Relaxed structures from a DFT study of these cases:
- bulk wurtzite GaN; stress-free
- bulk hcp Ru; stress-free
- a shorted capacitor of wurtzite GaN (0001) between Ru(0001) electrodes; 8 cation planes thick, hcp Ru strained to fit the film, abrupt single-domain model

They can include metastable forms, forms that only their symmetry keeps from distorting, and reference structures, such as a clean host or a free molecule. Many lattices were held, and may come from another functional. Learned potentials proposed many of the starting structures, and made any amorphous part.

A periodic stack of film and electrode (24 Ga, 24 N and 24 Ru atoms), relaxed in r2SCAN+rVV10 with its third lattice vector free:
72
Lattice="0 5.5101 0 -4.7719 2.7551 0 2.7176 -1.0884 33.68" pbc="T T T"
Ga -4.739 8.089 0.013
N -3.14 5.324 1.911
N -1.549 2.572 1.951
N 0.044 5.326 1.964
Ga -3.136 3.491 2.587
Ga 0.044 3.486 2.584
Ga -1.55 6.243 2.582
N -3.137 3.489 4.533
N 0.046 3.482 4.531
N -1.552 6.239 4.53
Ga -1.548 2.566 5.177
Ga -3.139 5.322 5.184
Ga 0.043 5.321 5.173
N -1.55 2.567 7.122
N -3.141 5.322 7.127
N 0.041 5.322 7.121
Ga -3.141 3.485 7.769
Ga 0.04 3.486 7.769
Ga -1.55 6.241 7.769
N -3.147 3.485 9.714
N 0.034 3.485 9.714
N -1.556 6.241 9.714
Ga -1.557 2.567 10.36
Ga -3.148 5.322 10.361
Ga 0.034 5.322 10.359
N -1.558 2.568 12.306
N -3.15 5.324 12.307
N 0.032 5.324 12.303
Ga -3.15 3.486 12.951
Ga 0.03 3.489 12.953
Ga -1.557 6.241 12.952
N -3.151 3.486 14.895
N 0.026 3.493 14.899
N -1.557 6.239 14.897
Ga -1.563 2.564 15.54
Ga -3.155 5.325 15.534
Ga 0.035 5.329 15.547
N -1.57 2.561 17.479
N -3.164 5.325 17.465
N 0.029 5.329 17.51
Ga 0.022 1.662 18.198
Ga -1.573 4.406 18.157
Ga -3.16 7.147 18.203
Ru 0.323 2.796 20.593
Ru -2.067 4.198 20.637
Ru 0.326 5.571 20.56
Ru -2.112 6.936 20.608
Ru -0.46 1.439 22.643
Ru -2.879 2.801 22.638
Ru -0.487 4.185 22.647
Ru -2.866 5.572 22.636
Ru 0.322 2.816 24.735
Ru -2.08 4.181 24.729
Ru 0.311 5.562 24.732
Ru -2.06 6.945 24.725
Ru 1.915 0.049 26.864
Ru -0.483 1.436 26.869
Ru 1.919 2.815 26.863
Ru -0.477 4.19 26.873
Ru 0.362 2.806 28.958
Ru -2.078 4.158 28.965
Ru 0.308 5.595 28.957
Ru -2.068 6.946 28.987
Ru -0.459 4.169 30.911
Ru 1.775 -0.003 31.005
Ru -0.46 1.585 31
Ru 2.062 2.74 31.005
N -0.439 2.37 33.011
N -2.051 5.187 33.025
N 1.195 5.174 33.037
Ga -0.432 4.246 33.646
Ga 1.159 1.49 33.676
